Relaxed surfaces of Na3TaSr2O6 (C2/m)

Miller indices refer to the conventional cell with roughly a = 5.9 Å, b = 10.2 Å, c = 5.8 Å, beta = 109.7°. A slab's termination, or an adsorbate's site, needn't be the most stable one. Unless it was free, the lattice is the bulk crystal's, which may come from another functional.

A (131) slab (15 Na, 30 O, 10 Sr and 5 Ta atoms), relaxed in r2SCAN:
60
Lattice="7.6418 0 0 2.8323 9.2089 0 0 0 25.9466" pbc="T T F"
Na 5.842 0.719 7.827
Sr 6.99 5.483 8.027
Sr 5.48 8.599 8.043
O 7.752 7.764 8.075
O 0.469 0.587 8.153
O 2.869 1.85 8.242
O 6.778 2.963 8.16
Na 3.761 3.979 8.237
O 1.508 4.324 8.179
Na 2.267 6.748 8.244
Ta 1.031 2.449 8.5
O 4.635 6.222 8.499
O 0.94 2.415 10.381
Sr 6.103 3.121 10.53
O 3.999 4.305 10.547
O 6.542 5.566 10.497
Ta 4.632 6.214 10.514
Na 7.515 7.766 10.523
O 5.165 8.166 10.476
Sr 2.906 9.185 10.525
Na 3.203 1.385 10.628
Na 1.654 4.722 10.553
O 2.681 6.784 10.561
O 5.438 0.8 10.964
O 4.615 6.202 12.56
Na 5.404 8.415 12.841
O 7.364 0.205 12.971
Ta 5.422 0.796 12.973
O 3.481 1.387 12.975
O 5.971 2.739 12.963
Sr 3.774 3.859 12.951
Na 6.839 5.4 12.973
Sr 2.261 6.941 12.995
O 7.706 8.061 12.983
Na 8.273 2.386 13.106
O 1.42 4.599 13.387
O 5.407 0.791 14.983
Na 7.642 0.207 15.319
Sr 3.13 1.615 15.422
Na 6.162 3.035 15.424
O 3.354 4.017 15.386
Ta 9.045 4.587 15.433
O 7.135 5.234 15.45
Na 4.381 6.078 15.394
O 2.037 6.496 15.4
Sr 7.575 7.679 15.417
O 0.87 2.634 15.47
O 5.095 8.385 15.566
O 9.043 4.578 17.448
Ta 5.004 8.351 17.447
Na 3.768 4.052 17.703
Na 2.274 6.821 17.709
O 3.166 8.95 17.704
O 2.734 1.004 17.794
O 4.527 6.476 17.768
O 6.9 7.837 17.787
Sr 8.197 2.202 17.904
O 5.925 3.036 17.872
Sr 6.687 5.317 17.92
Na 5.002 0.873 18.119

A (10-1) slab (15 Na, 30 O, 10 Sr and 5 Ta atoms), relaxed in r2SCAN:
60
Lattice="6.7765 0 0 0 10.4969 0 0 0 25.8181" pbc="T T F"
O 3.163 0 7.875
Sr 1.607 1.777 7.946
Na 4.981 5.248 7.937
Sr 1.607 8.72 7.946
Na 4.849 1.49 8.134
O 0.261 3.884 8.106
O 0.261 6.613 8.106
Na 4.849 9.007 8.134
O 3.013 3.836 8.164
O 3.013 6.661 8.164
O 6.648 0 8.427
Ta 1.674 5.248 8.419
Na 3.203 0 10.292
O 1.566 5.248 10.295
Ta 6.626 0 10.43
O 1.249 1.455 10.439
O 1.249 9.042 10.439
O 5.17 1.441 10.45
Sr 6.559 3.446 10.496
Na 3.27 3.591 10.549
Na 3.27 6.906 10.549
Sr 6.559 7.051 10.496
O 5.17 9.055 10.45
O 4.924 5.248 10.905
O 6.557 0 12.45
Na 1.464 1.524 12.909
Sr 4.852 1.72 12.909
O 3.431 3.793 12.882
O 6.272 3.793 12.936
Na 1.464 5.248 12.909
Ta 4.852 5.248 12.909
O 3.431 6.704 12.882
O 6.272 6.704 12.936
Sr 4.852 8.777 12.909
Na 1.464 8.973 12.909
O 3.146 0 13.368
O 4.78 5.248 14.913
Sr 3.145 3.446 15.322
Na 6.434 3.591 15.269
Na 6.434 6.906 15.269
Sr 3.145 7.051 15.322
Ta 3.078 0 15.389
O 4.533 1.441 15.368
O 1.678 1.455 15.379
O 1.678 9.042 15.379
O 4.533 9.055 15.368
Na 6.501 0 15.526
O 1.361 5.248 15.523
O 3.055 0 17.391
Ta 1.253 5.248 17.399
Na 4.855 1.49 17.685
O 6.691 3.836 17.655
O 2.666 3.884 17.712
O 2.666 6.613 17.712
O 6.691 6.661 17.655
Na 4.855 9.007 17.685
O 6.54 0 17.943
Sr 1.32 1.777 17.872
Na 4.723 5.248 17.881
Sr 1.32 8.72 17.872

A (131) slab (9 Na, 18 O, 6 Sr and 3 Ta atoms), relaxed in RPBE with the first 12 atoms held:
36
Lattice="7.8578 0 0 2.9627 9.3729 0 0 0 21.2787" pbc="T T F"
O 0.876 2.401 10.197
Na 1.757 4.662 10.467
Na 3.221 1.591 10.639
Sr 6.345 3.149 10.628
O 6.663 5.664 10.648
Ta 4.702 6.277 10.639
O 2.741 6.89 10.63
O 5.285 8.239 10.603
Sr 0.097 0.032 10.651
O 4.119 4.315 10.675
Na 7.647 7.892 10.812
O 5.565 0.78 11.082
Na 5.912 0.654 7.681
O 1.431 4.294 8.016
O 7.882 7.868 8.049
O 0.36 0.486 8.087
O 2.806 1.802 8.13
O 6.841 2.947 8.135
Sr 7.136 5.563 8.105
Sr 5.59 8.677 8.101
Na 3.785 4.001 8.185
Na 2.294 7.004 8.249
Ta 0.926 2.403 8.323
O 4.729 6.271 8.585
O 4.675 6.283 12.694
Ta 5.516 0.778 12.956
Na 7.11 5.55 13.029
O 7.458 0.234 13.144
O 3.636 1.379 13.149
Na 5.619 8.553 13.094
O 6.082 2.695 13.192
Sr 3.814 3.877 13.178
O 1.522 4.686 13.229
Sr 2.268 6.991 13.174
O 7.973 8.26 13.263
Na 8.387 2.527 13.598

A (131) slab with H added as an adsorbate (1 H, 9 Na, 18 O, 6 Sr and 3 Ta atoms, net moment 0.7 μB), relaxed in RPBE with the first 22 atoms held:
37
Lattice="7.8578 0 0 2.9627 9.3729 0 0 0 21.2787" pbc="T T F"
Na 5.912 0.654 6.431
O 0.36 0.486 6.837
O 1.431 4.294 6.766
O 7.882 7.868 6.799
O 2.806 1.802 6.88
O 6.841 2.947 6.885
Na 3.785 4.001 6.935
Sr 7.136 5.563 6.855
Sr 5.59 8.677 6.851
Na 2.294 7.004 6.999
Ta 0.926 2.403 7.073
O 4.729 6.271 7.335
O 0.876 2.401 8.947
Na 1.757 4.662 9.217
Sr 0.097 0.032 9.401
Na 3.221 1.591 9.389
Sr 6.345 3.149 9.378
O 4.119 4.315 9.425
O 6.663 5.664 9.398
Ta 4.702 6.277 9.389
O 2.741 6.89 9.38
O 5.285 8.239 9.353
Na 7.718 7.808 9.251
O 5.517 0.75 9.638
O 4.662 6.28 11.444
Ta 5.439 0.701 11.528
O 7.395 0.182 11.819
O 3.608 1.34 11.78
O 6.044 2.593 11.838
Na 7.035 5.837 11.761
O 7.95 8.185 11.84
Na 5.607 8.548 11.786
Sr 3.953 3.833 12.017
Sr 2.349 7.108 12.007
O 9.256 4.645 12.051
Na 8.221 2.294 12.546
H 9.208 4.648 13.035

A (131) slab (9 Na, 18 O, 6 Sr and 3 Ta atoms), relaxed in RPBE with the first 22 atoms held:
36
Lattice="7.8578 0 0 2.9627 9.3729 0 0 0 21.2787" pbc="T T F"
Na 5.912 0.654 6.431
O 0.36 0.486 6.837
O 1.431 4.294 6.766
O 7.882 7.868 6.799
O 2.806 1.802 6.88
O 6.841 2.947 6.885
Na 3.785 4.001 6.935
Sr 7.136 5.563 6.855
Sr 5.59 8.677 6.851
Na 2.294 7.004 6.999
Ta 0.926 2.403 7.073
O 4.729 6.271 7.335
O 0.876 2.401 8.947
Na 1.757 4.662 9.217
Sr 0.097 0.032 9.401
Na 3.221 1.591 9.389
Sr 6.345 3.149 9.378
O 4.119 4.315 9.425
O 6.663 5.664 9.398
Ta 4.702 6.277 9.389
O 2.741 6.89 9.38
O 5.285 8.239 9.353
Na 7.696 7.819 9.272
O 5.518 0.762 9.65
O 4.667 6.274 11.441
Ta 5.459 0.729 11.549
Na 7.127 5.67 11.736
O 7.397 0.214 11.813
O 3.6 1.344 11.798
Na 5.62 8.524 11.758
O 6.033 2.631 11.853
Sr 3.803 3.857 11.905
Sr 2.259 6.987 11.897
O 7.941 8.217 11.882
O 1.507 4.682 11.971
Na 8.328 2.539 12.298
